Crystal record: Hf2CoPdGe2 (P3m1)

Hf2CoPdGe2 was built from Hf2CoCuGe2 (P3m1; itself a constructed crystal) by replacing Cu by Pd.

How was it computed?
The geometry is from r2SCAN (our DFT code, 500 eV cutoff) under symmetry constraints. Values from the hybrid HSE06 (our DFT code) follow a separate relaxation.

Computing times, on virtual CPUs of a shared AMD EPYC server
Method | k-points | One run
r2SCAN (our DFT code) | 10×10×6 | 80 s on 1 CPU
r2SCAN-L (VASP) | 10×10×6 | not given
r2SCAN+rVV10 (our DFT code) | 10×10×6 | 50 s on 1 CPU
HSE06 (our DFT code) | 8×8×5 | 70 s on 6 CPUs
HISS+SOC (our DFT code) | 8×8×5 | 3.8 min on 16 CPUs
One run is the wall time to compute the 6-atom cell from scratch, at fixed geometry with those k-points, plus any analysis of its bands, orbitals and charges, which differs between methods.

The properties listed below are for a state with no moment on Co. The plasma energy is the unscreened one, from the bands' slopes on the Fermi surface, which was sampled on a fine grid of its own, and not on the k-mesh. It is not the plasmon's energy, which is shifted by transitions between bands. Among metals that have been measured, Drude fits to optical data mostly come within 10% of such values for simple and noble metals. They are up to about 40% lower for transition metals and their compounds, and lower still for strongly correlated ones. The mean over directions is a root mean square, and can be far from the value in any one direction: here the values in the basal plane and along c differ by a factor of up to 2.1. Spin-orbit coupling can matter with Hf: in tests on metals with 5d elements, it lowered the plasma energy by 5% typically and 17% at most. The resistivity is only the part that phonons cause in a perfect, ordered crystal, by the Boltzmann equation with harmonic phonons and no thermal expansion. In tests, half of 74 compounds measured 1.1 to 2 times r2SCAN's value, or 1.2 to 2.1 times PBEsol's, in part from their defects. A quarter measured more, carbides often several times as much, and a few about a third less than was computed. Spin-orbit coupling is left out, and can matter with Hf: in tests with Ta, W, Re, Ir and Pt, leaving it out put the resistivity 4 to 36% low. The mean over directions is the inverse of the mean conductivity, and is near a polycrystal's value. HSE06 tends to make a metal's bands too wide and its moments too large, so a GGA is often nearer to measurement.

Where are the atoms?
The crystal is trigonal (P3m1). Its primitive cell in POSCAR format:
Hf2CoPdGe2
1.0
4.1473 0 0
-2.0736 3.5916 0
0 0 6.5917
Co Pd Ge Hf
1 1 2 2
Direct
0.3333 0.6667 0.1664
0.6667 0.3333 0.6707
0.3333 0.6667 0.7824
0.6667 0.3333 0.252
0 0 0.9989
0 0 0.4768

What does the calculation predict?
Property | r2SCAN | HSE06
Formation energy (eV/atom) | −0.660 | −0.661
Volume per atom (Å³) | 16.36 | 16.31
Resistivity from phonons at 300 K (mean over directions), in μΩ cm | 73.7 | n/a
Drude plasma energy (mean over directions), in eV | 2.56 | n/a

It has no band gap in r2SCAN, and the states at the Fermi level are mainly Hf d and Co d. It has none in HSE06 or HISS+SOC either.

What is known of its stability?
At 0 K, r2SCAN finds no imaginary vibration in a supercell of 192 atoms.